Relaxed point defects in Cs2Mg3S4 (Ibam)

Each is one defect in a periodic cell, named by the atoms that it adds and removes. Nearby atoms may have rearranged, and its site needn't be the most stable one. Unless it was free, the lattice is the bulk crystal's, which may come from another functional.

S in place of one Mg atom (Cs12Mg17S25, charge +2), relaxed in r2SCAN+rVV10:
54
Lattice="0 11.5217 0 9.0885 5.7609 -7.1013 -9.0885 5.7609 -7.1013" pbc="T T T"
S 1.602 16.05 -12.218
S 1.632 9.994 -12.005
S -1.316 18.824 -11.964
S -1.589 12.885 -11.794
Mg 3.023 11.505 -10.751
S 0.025 13.99 -10.85
Mg 3.063 14.878 -10.765
Mg 0.254 17.399 -10.813
Mg -3.105 14.613 -10.696
Mg -0.035 8.946 -10.593
Mg -3.019 19.859 -10.594
Mg 2.983 19.907 -10.63
Mg -3.146 11.411 -10.419
S -0.974 15.406 -9.676
S 1.327 13.117 -9.468
S 4.272 10.058 -9.28
S -4.728 18.775 -9.289
S -1.719 9.937 -9.17
S -4.328 13.149 -9.231
S 4.674 15.688 -9.195
S 1.294 18.858 -9.219
Cs -7.655 7.172 -7.157
Cs 4.385 7.155 -7.162
Cs -7.452 12.981 -7.21
Cs -4.638 10.17 -7.117
Cs 7.575 10.176 -7.115
Cs 7.7 15.872 -7.125
Cs -1.666 7.166 -6.997
Cs 1.373 10.124 -7.032
Cs -1.494 12.824 -6.963
Cs 4.753 12.873 -7.006
Cs -4.559 15.925 -7.025
Cs 1.655 15.945 -6.993
S 4.379 9.921 -4.951
S -1.347 4.193 -4.938
S 4.777 4.23 -4.863
S 1.293 7.314 -4.91
S -4.817 7.373 -4.887
S 1.724 13.065 -4.949
S -1.78 9.968 -4.835
S -4.386 13.089 -4.846
Mg -0.022 5.742 -3.561
Mg 2.996 8.355 -3.554
Mg 3.034 11.505 -3.582
Mg -0.016 14.101 -3.56
Mg 3.035 3.128 -3.546
Mg -3.062 3.197 -3.518
Mg -3.069 8.34 -3.475
Mg -0.032 8.915 -3.527
Mg -3.087 11.529 -3.467
S 1.321 4.195 -2.222
S -1.336 7.28 -2.169
S 1.708 9.986 -2.217
S -1.747 13.109 -2.136

S in place of one Mg atom (Cs12Mg17S25, charge +4), relaxed in r2SCAN+rVV10:
54
Lattice="0 11.5217 0 9.0885 5.7609 -7.1013 -9.0885 5.7609 -7.1013" pbc="T T T"
S -1.703 13.002 -12.11
S 1.402 15.694 -12.087
S -1.113 18.967 -11.939
S 1.887 10.298 -11.814
Mg -0.025 14.106 -10.907
Mg -2.991 14.648 -10.694
Mg -3.007 11.516 -10.642
S 3.024 11.515 -10.64
Mg 3.022 14.876 -10.633
Mg 0.106 17.278 -10.639
Mg 3.026 19.675 -10.642
Mg -2.99 19.908 -10.587
Mg -0.024 8.927 -10.376
S 4.164 10.299 -9.467
S 1.877 12.732 -9.469
S -4.312 13.084 -9.313
S -1.113 15.587 -9.341
S -4.718 18.823 -9.271
S -1.702 10.033 -9.173
S 4.65 15.695 -9.192
S 1.4 18.863 -9.192
Cs -7.785 7.146 -7.337
Cs -4.343 15.889 -7.338
Cs -4.664 10.187 -7.239
Cs -7.461 12.846 -7.241
Cs -1.552 7.101 -7.119
Cs 7.541 10.171 -7.06
Cs -1.486 12.864 -7.062
Cs 7.6 15.931 -7.119
Cs 4.426 7.087 -6.939
Cs 1.628 15.954 -6.938
Cs 1.303 10.131 -6.845
Cs 4.749 12.905 -6.846
S -1.335 4.272 -5.007
S -4.436 13.103 -4.989
S 4.779 4.186 -4.87
S 1.273 7.327 -4.869
S 4.371 9.974 -4.911
S 1.681 13.063 -4.911
S -1.925 9.826 -4.837
S -4.925 6.971 -4.708
Mg -3.012 3.167 -3.804
Mg -0.046 14.149 -3.594
Mg 3.028 3.146 -3.541
Mg -0.031 5.757 -3.54
Mg 3.026 8.368 -3.541
Mg -0.048 8.888 -3.484
Mg -3.143 11.517 -3.54
Mg 3.026 11.518 -3.54
Mg -3.013 8.346 -3.272
S 1.277 4.19 -2.213
S 1.682 9.973 -2.17
S -1.923 13.206 -2.24
S -1.336 7.24 -2.07

S in place of one Mg atom (Cs12Mg17S25, charge -2), relaxed in r2SCAN+rVV10:
54
Lattice="0 11.5217 0 9.0885 5.7609 -7.1013 -9.0885 5.7609 -7.1013" pbc="T T T"
S -1.889 12.979 -12.246
S 1.597 15.983 -12.241
S -1.211 18.843 -12.151
S 1.743 9.944 -11.981
Mg 0.107 17.164 -10.757
Mg 0.022 8.858 -10.678
Mg -2.987 11.464 -10.749
Mg -2.859 14.612 -10.73
Mg 2.839 14.664 -10.66
Mg -2.967 19.694 -10.659
Mg 3.053 19.824 -10.663
Mg 3.036 11.521 -10.575
S -2.329 16.678 -9.457
S -1.712 9.869 -9.329
S 4.403 9.902 -9.301
S -4.249 13.044 -9.307
S -0.693 15.288 -9.348
S 4.712 15.724 -9.331
S -4.78 18.8 -9.271
S 1.326 18.788 -9.297
S 1.854 13.03 -9.15
Cs -1.328 12.782 -7.202
Cs -7.426 12.923 -7.173
Cs 4.414 7.09 -7.138
Cs -4.611 10.119 -7.13
Cs 1.484 10.123 -7.143
Cs 7.552 10.096 -7.057
Cs 4.708 12.816 -7.135
Cs 1.771 15.842 -7.054
Cs 7.649 15.894 -7.143
Cs -1.505 7.163 -6.972
Cs -4.548 15.909 -7.023
Cs -7.826 7.201 -6.811
S -1.267 4.15 -4.958
S 4.327 9.901 -4.99
S -4.302 13.072 -4.952
S 4.766 4.063 -4.922
S -4.765 7.286 -4.913
S 1.371 7.26 -4.88
S -1.685 9.954 -4.898
S 1.725 12.993 -4.913
Mg -2.988 3.13 -3.585
Mg 3.046 3.083 -3.554
Mg 0.017 5.698 -3.566
Mg 3.115 8.33 -3.551
Mg -3.082 8.357 -3.566
Mg 0.024 8.873 -3.553
Mg -3.044 11.503 -3.57
Mg 3.077 11.453 -3.564
Mg 0.026 14.054 -3.566
S 1.33 4.153 -2.21
S -1.338 7.26 -2.247
S 1.731 9.929 -2.201
S -1.697 13.037 -2.214

S in place of one Mg atom (Cs12Mg17S25, charge -4), relaxed in r2SCAN+rVV10:
54
Lattice="0 11.5217 0 9.0885 5.7609 -7.1013 -9.0885 5.7609 -7.1013" pbc="T T T"
S -2.2 12.827 -12.408
S -1.251 18.797 -12.128
S 2.143 16.814 -12.032
S 1.839 9.754 -11.927
Mg 2.811 19.008 -11.086
Mg -3.197 11.357 -10.818
Mg -0.008 8.831 -10.657
Mg -2.533 14.682 -10.716
S 0.006 14.674 -10.719
Mg 0.021 17.08 -10.657
Mg 2.537 14.703 -10.611
Mg 3.173 11.384 -10.498
Mg -2.785 18.928 -10.19
S -1.864 9.726 -9.391
S -4.145 13.113 -9.289
S 4.667 15.798 -9.343
S -2.078 16.754 -9.23
S 1.239 18.825 -9.17
S -5.01 18.923 -9.178
S 4.625 10.007 -9.146
S 2.176 12.859 -8.908
Cs -1.096 12.996 -7.604
Cs -7.66 12.998 -7.398
Cs 4.242 7.141 -7.216
Cs -4.551 10.226 -7.15
Cs 1.571 15.824 -7.211
Cs 1.63 10.098 -7.094
Cs 7.45 15.838 -7.118
Cs -4.543 15.983 -7.056
Cs 7.51 10.038 -7.004
Cs 4.837 12.9 -7
Cs -1.43 7.245 -6.783
Cs -7.991 7.181 -6.636
S 4.427 4.252 -5.084
S -4.063 13.188 -5.035
S -1.232 4.185 -4.949
S -4.943 7.365 -4.924
S -1.706 9.989 -4.898
S 4.446 10.034 -4.85
S 1.661 13.012 -4.921
S 1.425 7.306 -4.784
Mg 2.991 3.166 -3.585
Mg -3.221 8.419 -3.592
Mg 0 8.92 -3.552
Mg -3.026 11.555 -3.58
Mg -2.978 3.184 -3.522
Mg 0.015 5.719 -3.547
Mg 3.226 8.409 -3.515
Mg 3.022 11.541 -3.526
Mg 0.004 14.062 -3.549
S -1.42 7.3 -2.327
S 1.71 9.976 -2.203
S -1.661 13.024 -2.179
S 1.256 4.173 -2.142

S in place of one Mg atom (Cs12Mg17S25, charge +3, atomic moments summing to 0.6 μB), relaxed in r2SCAN+rVV10:
54
Lattice="0 11.5217 0 9.0885 5.7609 -7.1013 -9.0885 5.7609 -7.1013" pbc="T T T"
S -1.711 13.021 -12.085
S 1.378 15.701 -12.062
S -1.167 18.933 -11.955
S 1.821 10.18 -11.865
Mg -0.018 14.097 -10.836
Mg -3.002 14.657 -10.68
Mg -3.015 11.517 -10.642
S 3.024 11.514 -10.638
Mg 3.021 14.81 -10.636
Mg 0.083 17.277 -10.639
Mg 3.028 19.741 -10.641
Mg -3 19.898 -10.6
Mg -0.015 8.936 -10.448
S 4.239 10.175 -9.419
S 1.805 12.857 -9.416
S -4.325 13.08 -9.303
S -1.168 15.621 -9.324
S -4.726 18.825 -9.27
S -1.707 10.014 -9.199
S 4.671 15.703 -9.221
S 1.379 18.856 -9.219
Cs -7.756 7.142 -7.276
Cs -4.369 15.895 -7.279
Cs -4.66 10.175 -7.204
Cs -7.466 12.858 -7.204
Cs -1.56 7.105 -7.115
Cs 7.525 10.169 -7.064
Cs -1.472 12.865 -7.066
Cs 7.611 15.929 -7.116
Cs 4.432 7.099 -6.975
Cs 1.622 15.939 -6.976
Cs 1.335 10.134 -6.905
Cs 4.715 12.902 -6.906
S -1.326 4.254 -4.984
S -4.414 13.096 -4.965
S 4.767 4.19 -4.879
S 1.285 7.323 -4.878
S -1.871 9.86 -4.854
S 4.364 9.973 -4.909
S 1.688 13.065 -4.909
S -4.857 7.088 -4.757
Mg -3.019 3.176 -3.736
Mg -0.037 14.14 -3.579
Mg 3.027 3.148 -3.54
Mg -0.022 5.757 -3.539
Mg 3.026 8.366 -3.54
Mg -0.038 8.897 -3.498
Mg -3.12 11.518 -3.541
Mg 3.026 11.519 -3.539
Mg -3.022 8.337 -3.343
S 1.288 4.193 -2.201
S 1.688 9.972 -2.17
S -1.87 13.173 -2.224
S -1.33 7.258 -2.095

S in place of one Mg atom (Cs12Mg17S25, charge +1, atomic moments summing to 0.6 μB), loosely relaxed in r2SCAN+rVV10:
54
Lattice="0 11.5217 0 9.0885 5.7609 -7.1013 -9.0885 5.7609 -7.1013" pbc="T T T"
S 1.567 15.956 -12.255
S -1.848 13.005 -12.137
S 1.636 10.026 -11.935
S -1.337 18.756 -11.93
Mg -3.053 14.609 -10.758
Mg 0.236 17.275 -10.798
Mg 3.013 14.822 -10.734
Mg -0.038 8.889 -10.6
Mg -3.091 11.485 -10.628
Mg 3.033 11.542 -10.639
S 0.043 13.706 -10.578
Mg -3.047 19.869 -10.608
Mg 2.994 19.906 -10.619
S -0.91 15.285 -9.6
S -1.726 9.983 -9.266
S 4.313 10.014 -9.262
S -4.307 13.133 -9.275
S 1.689 13.198 -9.188
S 4.691 15.733 -9.246
S -4.747 18.811 -9.249
S 1.301 18.806 -9.243
Cs -7.475 12.966 -7.17
Cs -7.733 7.201 -7.066
Cs 4.411 7.161 -7.143
Cs 1.405 10.133 -7.055
Cs -4.637 10.194 -7.138
Cs 7.544 10.166 -7.114
Cs 7.665 15.879 -7.107
Cs -1.658 7.188 -7.036
Cs -1.461 12.836 -7.029
Cs 4.712 12.881 -7.038
Cs -4.579 15.938 -7.033
Cs 1.688 15.97 -6.972
S -1.343 4.219 -4.955
S 4.728 4.174 -4.896
S -4.798 7.345 -4.883
S 1.303 7.344 -4.894
S -1.76 9.981 -4.874
S 4.355 9.993 -4.906
S -4.389 13.113 -4.887
S 1.702 13.064 -4.917
Mg -0.031 5.768 -3.564
Mg -0.023 14.124 -3.566
Mg 3.016 3.134 -3.527
Mg -3.052 3.199 -3.546
Mg -3.073 8.37 -3.506
Mg 3.016 8.387 -3.532
Mg -0.032 8.938 -3.525
Mg -3.084 11.546 -3.518
Mg 3.011 11.53 -3.531
S 1.3 4.219 -2.22
S -1.349 7.307 -2.181
S 1.69 9.991 -2.177
S -1.744 13.106 -2.182

S in place of one Mg atom (Cs12Mg17S25, charge -1, atomic moments summing to 0.6 μB), relaxed in r2SCAN+rVV10:
54
Lattice="0 11.5217 0 9.0885 5.7609 -7.1013 -9.0885 5.7609 -7.1013" pbc="T T T"
S -1.893 12.94 -12.272
S 1.548 15.925 -12.193
S -1.236 18.824 -12.065
S 1.728 9.952 -11.983
Mg -3.006 11.456 -10.753
Mg -2.94 14.527 -10.811
Mg 0.216 17.296 -10.76
Mg -2.994 19.776 -10.651
Mg 3.055 19.861 -10.655
Mg 0.013 8.915 -10.642
Mg 3.021 11.528 -10.582
Mg 2.893 14.649 -10.633
S -0.511 15.139 -9.633
S -2.103 16.453 -9.438
S -1.726 9.909 -9.301
S 4.399 9.932 -9.307
S -4.263 13.042 -9.314
S 4.713 15.729 -9.319
S -4.723 18.767 -9.26
S 1.334 18.836 -9.257
S 1.835 13.046 -9.139
Cs -1.345 12.818 -7.208
Cs -7.452 12.915 -7.176
Cs 4.421 7.098 -7.148
Cs -4.623 10.124 -7.12
Cs 1.489 10.145 -7.105
Cs 7.532 10.086 -7.065
Cs 4.704 12.825 -7.123
Cs 7.638 15.877 -7.146
Cs -1.571 7.216 -6.961
Cs 1.76 15.848 -7.036
Cs -4.568 15.91 -7.029
Cs -7.822 7.171 -6.856
S -1.265 4.15 -4.983
S 4.338 9.914 -4.965
S -4.329 13.075 -4.95
S 4.739 4.073 -4.918
S -4.773 7.299 -4.908
S 1.349 7.273 -4.898
S -1.697 9.967 -4.896
S 1.735 12.994 -4.897
Mg -2.994 3.144 -3.596
Mg 0.012 5.702 -3.574
Mg 3.082 8.324 -3.552
Mg -3.076 8.359 -3.554
Mg 0.01 8.879 -3.552
Mg -3.051 11.515 -3.567
Mg 0.021 14.055 -3.568
Mg 3.045 3.071 -3.523
Mg 3.068 11.455 -3.542
S 1.323 4.155 -2.202
S -1.338 7.257 -2.237
S 1.724 9.922 -2.19
S -1.711 13.054 -2.219

S in place of one Mg atom (Cs12Mg17S25, charge -3, atomic moments summing to 0.6 μB), loosely relaxed in r2SCAN+rVV10:
54
Lattice="0 11.5217 0 9.0885 5.7609 -7.1013 -9.0885 5.7609 -7.1013" pbc="T T T"
S -1.137 18.961 -12.274
S -1.892 12.982 -12.214
S 1.53 15.966 -12.19
S 1.809 9.948 -11.992
Mg 0.031 8.874 -10.714
Mg -2.987 11.436 -10.735
Mg -0.058 17.128 -10.701
Mg 3.056 19.796 -10.666
Mg 3.115 11.484 -10.576
Mg 2.788 14.629 -10.639
Mg -2.714 14.687 -10.628
Mg -2.966 19.495 -10.584
S -2.512 17.059 -9.837
S 4.699 15.727 -9.352
S -1.729 9.812 -9.328
S 4.431 9.849 -9.282
S -4.224 13.06 -9.301
S 1.314 18.787 -9.318
S -0.634 15.194 -9.231
S -5.014 7.42 -9.137
S 1.967 12.938 -9.094
Cs -1.283 12.714 -7.214
Cs -7.418 12.923 -7.152
Cs -1.481 7.077 -7.053
Cs 4.42 7.073 -7.093
Cs -4.641 10.144 -7.099
Cs 1.506 10.089 -7.138
Cs 4.762 12.809 -7.097
Cs 1.792 15.821 -7.075
Cs -4.405 15.938 -7.136
Cs 7.634 15.928 -7.143
Cs 7.553 10.1 -6.997
Cs -7.812 7.203 -6.818
S -1.286 4.144 -4.961
S 4.286 9.9 -4.999
S -4.291 13.064 -4.972
S 4.786 4.013 -4.899
S 1.37 7.249 -4.875
S -4.762 7.282 -4.933
S -1.685 9.93 -4.916
S 1.72 13.015 -4.917
Mg -2.985 3.104 -3.59
Mg 3.001 3.154 -3.55
Mg -0.028 5.715 -3.575
Mg -3.095 8.355 -3.58
Mg 0.031 8.872 -3.554
Mg -3.038 11.49 -3.588
Mg 0.024 14.063 -3.567
Mg 3.136 8.338 -3.55
Mg 3.101 11.494 -3.527
S 1.261 4.199 -2.203
S -1.358 7.278 -2.247
S 1.738 9.923 -2.197
S -1.69 13.018 -2.225

Cs in place of one S atom (Cs13Mg18S23, charge +1), loosely relaxed in r2SCAN+rVV10:
54
Lattice="0 11.5217 0 9.0885 5.7609 -7.1013 -9.0885 5.7609 -7.1013" pbc="T T T"
S 1.722 9.95 -12.042
S -1.626 13.17 -11.978
S -1.172 18.577 -11.969
Mg 0.095 8.759 -10.712
Mg -2.959 11.541 -10.719
Mg -2.938 19.794 -10.716
Mg 3.052 19.891 -10.658
Mg 2.91 11.557 -10.621
Mg -3.038 14.7 -10.615
Mg -0.025 14.114 -10.369
Mg 0.019 17.056 -10.337
Mg 2.77 14.684 -10.192
S -1.554 9.943 -9.473
S 4.359 10.003 -9.363
S -4.381 13.034 -9.344
S -4.672 18.82 -9.295
S 1.406 18.781 -9.257
S 4.699 15.746 -9.172
S 1.61 12.866 -9.011
S -1.499 15.674 -9.025
Cs -3.936 10.085 -7.418
Cs -7.663 13.452 -7.404
Cs -7.772 6.93 -7.175
Cs 7.255 10.126 -7.177
Cs -1.547 7.083 -7.063
Cs 4.412 7.137 -7.084
Cs 4.575 12.878 -7.072
Cs -4.454 15.931 -7.061
Cs 7.508 15.896 -7.053
Cs 1.405 10.062 -7.043
Cs -1.356 12.878 -6.981
Cs 1.605 15.92 -6.951
Cs -7.003 10.484 -5.955
S -1.327 4.191 -4.874
S 4.786 4.169 -4.896
S 1.279 7.264 -4.863
S -5.096 7.574 -4.866
S -1.794 9.943 -4.901
S 4.371 9.967 -4.945
S -4.411 12.991 -4.946
S 1.73 13.136 -4.873
Mg -3.05 3.11 -3.583
Mg -3.197 8.382 -3.555
Mg 3.026 8.375 -3.612
Mg -0.079 8.905 -3.592
Mg 3.096 11.568 -3.615
Mg 3.06 3.183 -3.482
Mg -0.056 5.743 -3.484
Mg -3.098 11.49 -3.52
Mg -0.005 14.108 -3.501
S 1.663 10.073 -2.361
S -1.436 7.326 -2.22
S -1.753 13.038 -2.192
S 1.292 4.201 -2.1

Cs in place of one S atom (Cs13Mg18S23, charge +3), loosely relaxed in r2SCAN+rVV10:
54
Lattice="0 11.5217 0 9.0885 5.7609 -7.1013 -9.0885 5.7609 -7.1013" pbc="T T T"
Cs 1.087 15.726 -12.519
S -1.653 13.165 -12.292
S 1.755 9.941 -12.176
S -1.36 18.844 -12.009
Mg -3.179 11.695 -10.948
Mg 0.061 8.985 -10.791
Mg 3.031 11.432 -10.758
Mg -2.895 14.768 -10.815
Mg 2.987 19.826 -10.737
Mg -3.016 20.108 -10.746
Mg -0.44 12.798 -10.261
Mg 3.194 14.367 -10.131
Mg -0.646 17.577 -10.142
S -1.5 10.438 -9.597
S 4.29 9.901 -9.394
S -4.216 13.205 -9.401
S -1.014 15.389 -9.419
S 1.212 18.832 -9.338
S -4.541 18.917 -9.299
S 1.691 12.847 -9.199
S 4.768 15.751 -9.174
Cs 7.094 10.207 -7.437
Cs -7.333 13.126 -7.366
Cs -7.62 6.855 -7.342
Cs -4.311 10.287 -7.303
Cs 4.357 7.148 -7.193
Cs -4.308 15.898 -7.165
Cs 7.622 15.908 -7.14
Cs 1.471 10.095 -7.027
Cs 4.589 12.955 -6.974
Cs 1.567 15.933 -6.994
Cs -1.603 7.155 -6.86
Cs -1.32 12.931 -6.807
S 4.626 4.275 -4.957
S 4.452 10.055 -5.009
S -4.425 12.962 -4.974
S 1.365 7.28 -4.865
S -4.922 7.5 -4.898
S -1.716 9.961 -4.922
S -1.31 4.25 -4.807
S 1.74 13.153 -4.798
Mg 3.128 8.437 -3.667
Mg -3.074 3.076 -3.624
Mg 0.044 8.951 -3.569
Mg -3.058 11.492 -3.567
Mg 3.185 11.598 -3.591
Mg -3.008 8.39 -3.548
Mg 3.025 3.226 -3.433
Mg 0.05 5.777 -3.443
Mg -0.003 14.145 -3.437
S 1.82 10.023 -2.308
S -1.301 7.375 -2.179
S -1.763 13.036 -2.217
S 1.305 4.205 -1.968

Cs in place of one S atom (Cs13Mg18S23, charge -1), loosely relaxed in r2SCAN+rVV10:
54
Lattice="0 11.5217 0 9.0885 5.7609 -7.1013 -9.0885 5.7609 -7.1013" pbc="T T T"
Cs 1.463 16.768 -12.98
S -1.42 18.862 -12.068
S 1.703 9.933 -11.952
S -1.642 13.031 -11.975
Mg -0.047 8.84 -10.688
Mg 0.136 14.272 -10.66
Mg 3.018 14.524 -10.743
Mg -2.886 14.735 -10.659
Mg -3.056 19.94 -10.678
Mg -3.008 11.556 -10.639
Mg 2.963 19.769 -10.625
Mg 3.031 11.415 -10.523
Mg -0.54 17.084 -10.514
S -4.393 13.134 -9.373
S 1.186 18.657 -9.414
S -1.7 9.956 -9.292
S -4.729 18.857 -9.31
S 4.294 9.77 -9.202
S 1.7 12.895 -9.151
S 4.776 15.616 -9.226
S -1.543 15.639 -8.841
Cs -7.262 13.751 -7.541
Cs -4.427 10.045 -7.161
Cs 7.288 10.105 -7.165
Cs 1.604 15.877 -7.247
Cs 4.467 7.03 -7.062
Cs 1.406 10.048 -7.114
Cs -1.35 12.813 -7.054
Cs 4.607 12.926 -7.13
Cs 7.607 15.951 -7.094
Cs -7.586 7.009 -7
Cs -1.569 7.107 -7.029
Cs -4.385 15.944 -7.036
S 4.465 10.026 -4.994
S 1.741 13.206 -4.977
S 4.704 4.266 -4.887
S 1.358 7.245 -4.906
S -1.778 9.9 -4.946
S -4.419 12.997 -4.934
S -1.315 4.173 -4.805
S -4.538 6.989 -4.77
Mg 3.082 8.48 -3.707
Mg -0.014 8.903 -3.667
Mg 3.145 11.652 -3.735
Mg -3.123 11.42 -3.559
Mg -3.069 3.077 -3.541
Mg 3.007 3.23 -3.52
Mg 0.031 5.723 -3.477
Mg -2.999 8.277 -3.481
Mg 0.002 14.06 -3.503
S 1.648 10.225 -2.556
S -1.745 12.967 -2.223
S 1.289 4.149 -2.069
S -1.197 7.354 -2.131

Cs in place of one S atom (Cs13Mg18S23, charge -3), loosely relaxed in r2SCAN+rVV10:
54
Lattice="0 11.5217 0 9.0885 5.7609 -7.1013 -9.0885 5.7609 -7.1013" pbc="T T T"
S -0.993 19.011 -12.597
Cs 1.802 17.189 -12.222
S -1.686 12.976 -11.997
S 1.8 9.877 -11.934
Mg -0.056 8.71 -10.716
Mg 0.01 14.445 -10.683
Mg 2.917 14.368 -10.741
Mg -2.898 14.689 -10.652
Mg -2.951 11.439 -10.635
Mg -1.307 17.256 -10.618
Mg 3.063 11.392 -10.508
Mg 3.057 19.878 -10.488
Mg -3.009 19.548 -10.429
S -4.432 13.038 -9.432
S -1.649 9.937 -9.252
S 4.695 15.666 -9.338
S 1.326 18.76 -9.255
S 4.42 9.871 -9.116
S 1.765 12.857 -9.105
S -5.076 7.447 -9.03
S -1.468 15.365 -8.762
Cs -7.474 13.371 -7.723
Cs 1.594 15.863 -7.27
Cs -4.5 10.145 -7.154
Cs -1.587 7.027 -7.111
Cs 1.431 10.029 -7.131
Cs 7.481 10.145 -7.053
Cs 4.732 12.929 -7.068
Cs -4.453 15.867 -7.133
Cs 7.587 15.975 -7.138
Cs 4.491 7.014 -6.986
Cs -1.258 12.711 -7.007
Cs -7.731 7.004 -6.901
S -1.798 9.939 -4.971
S -1.293 4.148 -4.859
S 1.324 7.268 -4.931
S 4.389 10.01 -4.947
S 1.756 13.195 -4.928
S 4.809 4.083 -4.824
S -4.6 6.997 -4.844
S -4.296 13.109 -4.834
Mg 3.044 8.464 -3.689
Mg -0.048 8.919 -3.694
Mg -0.043 5.746 -3.558
Mg -3.077 8.323 -3.586
Mg 3.146 11.671 -3.601
Mg -2.977 3.157 -3.457
Mg 3.006 3.27 -3.477
Mg -3.044 11.482 -3.523
Mg 0.048 14.117 -3.482
S 1.628 10.156 -2.473
S -1.323 7.355 -2.265
S -1.663 13.004 -2.174
S 1.264 4.285 -2.084

Cs in place of one S atom (Cs13Mg18S23, charge +2, atomic moments summing to 0.3 μB), loosely relaxed in r2SCAN+rVV10:
54
Lattice="0 11.5217 0 9.0885 5.7609 -7.1013 -9.0885 5.7609 -7.1013" pbc="T T T"
S 1.719 9.922 -12.095
S -1.584 13.198 -12.015
S -1.271 18.654 -12.029
Mg 0.069 8.816 -10.747
Mg 2.924 11.472 -10.657
Mg -2.949 11.573 -10.726
Mg -3.035 14.716 -10.674
Mg -2.98 19.879 -10.702
Mg 3.037 19.856 -10.708
Mg -0.072 13.954 -10.301
Mg -0.339 17.291 -10.283
Mg 2.955 14.472 -10.112
S 4.32 9.941 -9.364
S -1.559 9.978 -9.446
S -4.35 13.083 -9.373
S 1.363 18.702 -9.361
S -4.66 18.834 -9.292
S 4.712 15.74 -9.175
S -1.431 15.607 -9.053
S 1.626 12.825 -9.019
Cs -7.562 13.367 -7.473
Cs -4.062 10.159 -7.442
Cs 7.228 10.13 -7.269
Cs -7.718 6.932 -7.225
Cs 4.419 7.129 -7.099
Cs 1.42 10.01 -7.053
Cs -4.439 15.901 -7.098
Cs 7.553 15.91 -7.078
Cs -1.611 7.109 -6.98
Cs 4.614 12.891 -7.01
Cs -1.334 12.841 -6.886
Cs 1.599 15.942 -6.935
Cs -7.073 10.55 -5.632
S 4.386 9.997 -4.979
S -4.41 12.965 -4.973
S 4.768 4.227 -4.889
S 1.29 7.267 -4.869
S -5.056 7.517 -4.852
S -1.804 9.925 -4.93
S 1.735 13.17 -4.862
S -1.323 4.204 -4.842
Mg -3.057 3.09 -3.591
Mg -3.138 8.366 -3.552
Mg 3.042 8.401 -3.647
Mg -0.061 8.925 -3.604
Mg 3.106 11.588 -3.626
Mg 3.053 3.214 -3.466
Mg -0.026 5.752 -3.464
Mg -3.083 11.478 -3.542
Mg 0.005 14.128 -3.468
S 1.686 10.078 -2.376
S -1.396 7.345 -2.203
S -1.753 13.022 -2.208
S 1.312 4.221 -2.03

Cs in place of one S atom (Cs13Mg18S23, charge -2, atomic moments summing to 0.2 μB), loosely relaxed in r2SCAN+rVV10:
54
Lattice="0 11.5217 0 9.0885 5.7609 -7.1013 -9.0885 5.7609 -7.1013" pbc="T T T"
S -0.975 19.001 -12.495
S 1.808 9.886 -11.967
S -1.678 12.928 -12.029
Cs 1.767 17.218 -11.855
Mg -2.977 11.419 -10.653
Mg 0.086 14.141 -10.672
Mg 2.904 14.328 -10.675
Mg -2.919 14.592 -10.704
Mg -1.675 17.287 -10.726
Mg -0.008 8.763 -10.644
Mg 3.082 11.412 -10.572
Mg 3.11 19.969 -10.483
Mg -3.079 19.653 -10.432
S -4.383 13.021 -9.386
S 4.634 15.69 -9.425
S -1.691 9.923 -9.251
S 4.511 9.97 -9.189
S 1.445 7.449 -9.088
S 1.763 12.796 -9.091
S -5.094 7.491 -9.005
S -1.313 15.403 -9.013
Cs -7.43 13.216 -7.603
Cs -1.526 7.048 -7.15
Cs -4.372 15.915 -7.181
Cs 1.61 15.857 -7.239
Cs -4.526 10.146 -7.111
Cs 7.465 10.12 -7.131
Cs -1.316 12.758 -7.062
Cs 7.569 15.938 -7.141
Cs -7.761 6.998 -6.989
Cs 4.45 7.061 -7.042
Cs 1.465 10.121 -7.002
Cs 4.728 12.915 -7.048
S -1.756 9.948 -4.963
S -1.279 4.146 -4.924
S 4.772 4.095 -4.851
S -4.659 7.114 -4.911
S 1.323 7.268 -4.903
S 4.374 9.959 -4.94
S -4.32 13.112 -4.873
S 1.764 13.142 -4.914
Mg -0.057 5.747 -3.572
Mg -3.066 8.329 -3.609
Mg 3.053 8.41 -3.644
Mg -0.025 8.92 -3.642
Mg -3.035 11.496 -3.561
Mg -2.961 3.152 -3.527
Mg 2.979 3.261 -3.484
Mg 3.174 11.643 -3.549
Mg 0.04 14.098 -3.522
S 1.685 10.082 -2.379
S -1.338 7.349 -2.25
S -1.68 13.009 -2.201
S 1.231 4.266 -2.112

Mg in place of one S atom (Cs12Mg19S23, charge +2), relaxed in r2SCAN+rVV10:
54
Lattice="0 11.5217 0 9.0885 5.7609 -7.1013 -9.0885 5.7609 -7.1013" pbc="T T T"
S -1.697 13.139 -12.135
S -1.332 18.809 -12.056
S 1.735 9.961 -12.039
Mg 0.035 8.895 -10.703
Mg 3.05 11.521 -10.701
Mg -2.992 11.575 -10.682
Mg -3.023 14.743 -10.723
Mg 3.028 14.68 -10.661
Mg 3.043 19.859 -10.69
Mg -0.115 17.314 -10.627
Mg -3.011 19.912 -10.635
Mg -0.122 13.871 -10.53
S -1.609 10.03 -9.36
S 1.342 18.749 -9.362
S 4.302 9.967 -9.313
S -4.267 13.141 -9.308
S 1.74 13.1 -9.317
S -1.244 15.663 -9.322
S 4.682 15.746 -9.318
S -4.667 18.836 -9.215
Cs -7.678 6.694 -7.211
Cs -4.266 10.235 -7.19
Cs 7.007 10.24 -7.234
Cs -7.356 13.196 -7.204
Cs -1.528 7.13 -7.057
Cs 4.365 7.096 -7.107
Cs 1.425 10.108 -7.089
Cs -4.3 15.919 -7.087
Cs 7.491 15.878 -7.076
Cs -1.331 12.925 -6.955
Cs 4.495 13.027 -7.039
Cs 1.586 15.917 -7.008
Mg -7.836 9.868 -6.209
S -4.805 7.389 -4.987
S 4.339 10.005 -4.967
S -1.687 9.963 -4.893
S -4.328 13.057 -4.943
S 4.676 4.249 -4.794
S 1.334 7.214 -4.796
S -1.252 4.213 -4.727
S 1.709 13.184 -4.726
Mg -3.048 8.363 -3.558
Mg 3.077 8.366 -3.585
Mg -3.049 3.124 -3.522
Mg 0.006 8.906 -3.53
Mg -3.03 11.514 -3.543
Mg 3.106 11.56 -3.542
Mg 3.039 3.198 -3.33
Mg -0.003 5.768 -3.348
Mg -0.036 14.088 -3.349
S 1.759 9.979 -2.253
S -1.354 7.363 -2.122
S -1.785 13.042 -2.092
S 1.277 4.167 -1.716
